Relaxed crystal structures

H2O (Cmc21), relaxed in optB86b-vdW:
{"group": "Cmc2_1", "cell": {"a": 4.379, "b": 7.616, "c": 7.136}, "sites": [["H", "4a", 0, 0.0373, 0], ["H", "4a", 0, 0.1634, 0.1816], ["H", "8b", 0.1836, 0.2345, 0.4642], ["O", "4a", 0, 0.1636, 0.0408], ["O", "4a", 0, 0.169, 0.4169]]}

TlOH (R3m), relaxed in optB86b-vdW:
{"group": "R3m", "cell": {"a": 3.785, "c": 13.28}, "sites": [["Tl", "3a", 0, 0, 0], ["O", "3a", 0, 0, 0.425], ["H", "3a", 0, 0, 0.4986]]}

Bi(OH)Te·2H2O (Cm), relaxed in optB86b-vdW:
{"group": "Cm", "cell": {"a": 7.239, "b": 4.164, "c": 9.537, "beta": 89.41}, "sites": [["Te", "2a", 0, 0, 0], ["Bi", "2a", 0.3302, 0, 0.1959], ["O", "2a", 0.6618, 0, 0.2902], ["H", "2a", 0.6605, 0, 0.3944], ["O", "2a", 0.6533, 0, 0.5844], ["H", "4b", 0.7192, 0.1899, 0.6251], ["O", "2a", 0.3261, 0, 0.6928], ["H", "2a", 0.4598, 0, 0.6561], ["H", "2a", 0.3305, 0, 0.7954]]}

PbBi(OH)Te2·2H2O (Cm), relaxed in optB86b-vdW:
{"group": "Cm", "cell": {"a": 7.447, "b": 4.319, "c": 13.548, "beta": 99.85}, "sites": [["Te", "2a", 0, 0, 0], ["Bi", "2a", 0.3769, 0, 0.1358], ["Te", "2a", 0.7572, 0, 0.2859], ["Pb", "2a", 0.1432, 0, 0.4479], ["O", "2a", 0.4919, 0, 0.5025], ["H", "2a", 0.5156, 0, 0.5768], ["O", "2a", 0.5577, 0, 0.7153], ["H", "4b", 0.6323, 0.1842, 0.7419], ["O", "2a", 0.2527, 0, 0.7842], ["H", "2a", 0.3767, 0, 0.7615], ["H", "2a", 0.2773, 0, 0.8576]]}

BiZn(OH)Te2·3H2O (Cm), relaxed in optB86b-vdW:
{"group": "Cm", "cell": {"a": 7.505, "b": 4.316, "c": 14.029, "beta": 100.84}, "sites": [["Te", "2a", 0, 0, 0], ["Bi", "2a", 0.3748, 0, 0.1229], ["Te", "2a", 0.7668, 0, 0.2893], ["Zn", "2a", 0.1252, 0, 0.3675], ["O", "2a", 0.1622, 0, 0.5032], ["H", "2a", 0.296, 0, 0.5299], ["O", "2a", 0.5224, 0, 0.5729], ["H", "4b", 0.5794, 0.1878, 0.5479], ["H", "2a", 0.5562, 0, 0.6935], ["O", "2a", 0.5809, 0, 0.7665], ["H", "2a", 0.4597, 0, 0.7879], ["O", "2a", 0.2743, 0, 0.8345], ["H", "4b", 0.2001, 0.1845, 0.8075]]}

Bi2Te3·4H2O (Cm), relaxed in optB86b-vdW:
{"group": "Cm", "cell": {"a": 7.595, "b": 4.39, "c": 17.675, "beta": 90.58}, "sites": [["Te", "2a", 0, 0, 0], ["Bi", "2a", 0.3362, 0, 0.1002], ["Te", "2a", 0.6716, 0, 0.2123], ["Bi", "2a", 0.0087, 0, 0.3333], ["Te", "2a", 0.3437, 0, 0.4295], ["O", "2a", 0.6688, 0, 0.5774], ["H", "4b", 0.7355, 0.1804, 0.5966], ["O", "2a", 0.3455, 0, 0.6308], ["H", "2a", 0.472, 0, 0.6129], ["H", "2a", 0.3497, 0, 0.6867], ["O", "2a", 0.3453, 0, 0.7888], ["H", "4b", 0.2787, 0.1816, 0.8069], ["O", "2a", 0.6711, 0, 0.838], ["H", "2a", 0.5425, 0, 0.8209], ["H", "2a", 0.6692, 0, 0.8933]]}

BiCd(OH)Te2·5H2O (Cm), relaxed in optB86b-vdW:
{"group": "Cm", "cell": {"a": 7.626, "b": 4.38, "c": 17.846, "beta": 90.34}, "sites": [["Te", "2a", 0, 0, 0], ["Bi", "2a", 0.3341, 0, 0.0932], ["Te", "2a", 0.668, 0, 0.2173], ["Cd", "2a", 0.0018, 0, 0.2932], ["O", "2a", 0.9818, 0, 0.4094], ["H", "2a", 0.1049, 0, 0.4293], ["O", "2a", 0.3192, 0, 0.4583], ["H", "4b", 0.3856, 0.1861, 0.4407], ["H", "2a", 0.3107, 0, 0.5524], ["O", "2a", 0.3105, 0, 0.6087], ["H", "2a", 0.1844, 0, 0.6247], ["O", "2a", 0.9791, 0, 0.6577], ["H", "4b", 0.913, 0.1836, 0.6391], ["H", "2a", 0.9895, 0, 0.7517], ["O", "2a", -0.008, 0, 0.808], ["H", "2a", 0.1188, 0, 0.8239], ["O", "2a", 0.3226, 0, 0.8617], ["H", "4b", 0.386, 0.1808, 0.8408]]}

BiZn(OH)Te2·5H2O (Cm), relaxed in optB86b-vdW:
{"group": "Cm", "cell": {"a": 7.49, "b": 4.313, "c": 17.688, "beta": 90.02}, "sites": [["Te", "2a", 0, 0, 0], ["Bi", "2a", 0.3322, 0, 0.0962], ["Te", "2a", 0.6659, 0, 0.2256], ["Zn", "2a", -0.003, 0, 0.287], ["O", "2a", 0.9857, 0, 0.3925], ["H", "2a", 0.1102, 0, 0.4137], ["O", "2a", 0.3208, 0, 0.4475], ["H", "4b", 0.3867, 0.1876, 0.4279], ["H", "2a", 0.3144, 0, 0.5426], ["O", "2a", 0.315, 0, 0.5993], ["H", "2a", 0.1869, 0, 0.6166], ["O", "2a", 0.983, 0, 0.6521], ["H", "4b", 0.9172, 0.1862, 0.6322], ["H", "2a", 0.9902, 0, 0.747], ["O", "2a", 0.9907, 0, 0.8037], ["H", "2a", 0.1192, 0, 0.8208], ["O", "2a", 0.321, 0, 0.8606], ["H", "4b", 0.3848, 0.1835, 0.8387]]}

BiZn(OH)Te2·5H2O (Cm), relaxed in optB86b-vdW:
{"group": "Cm", "cell": {"a": 8.245, "b": 4.325, "c": 16.513, "beta": 81.61}, "sites": [["Te", "2a", 0, 0, 0], ["Bi", "2a", 0.3206, 0, 0.1043], ["Te", "2a", 0.5768, 0, 0.2225], ["Zn", "2a", 0.0269, 0, 0.3193], ["O", "2a", 0.8273, 0, 0.3952], ["H", "4b", 0.7581, 0.2011, 0.3983], ["O", "2a", 0.1716, 0, 0.4006], ["H", "2a", 0.1028, 0, 0.4555], ["O", "2a", 0.0329, 0, 0.5627], ["H", "4b", 0.0933, 0.1827, 0.58], ["O", "2a", 0.7021, 0, 0.6087], ["H", "2a", 0.8222, 0, 0.5871], ["H", "2a", 0.697, 0, 0.669], ["O", "2a", 0.681, 0, 0.7782], ["H", "4b", 0.7428, 0.1821, 0.7943], ["O", "2a", 0.3537, 0, 0.8241], ["H", "2a", 0.4763, 0, 0.8074], ["H", "2a", 0.3385, 0, 0.884]]}
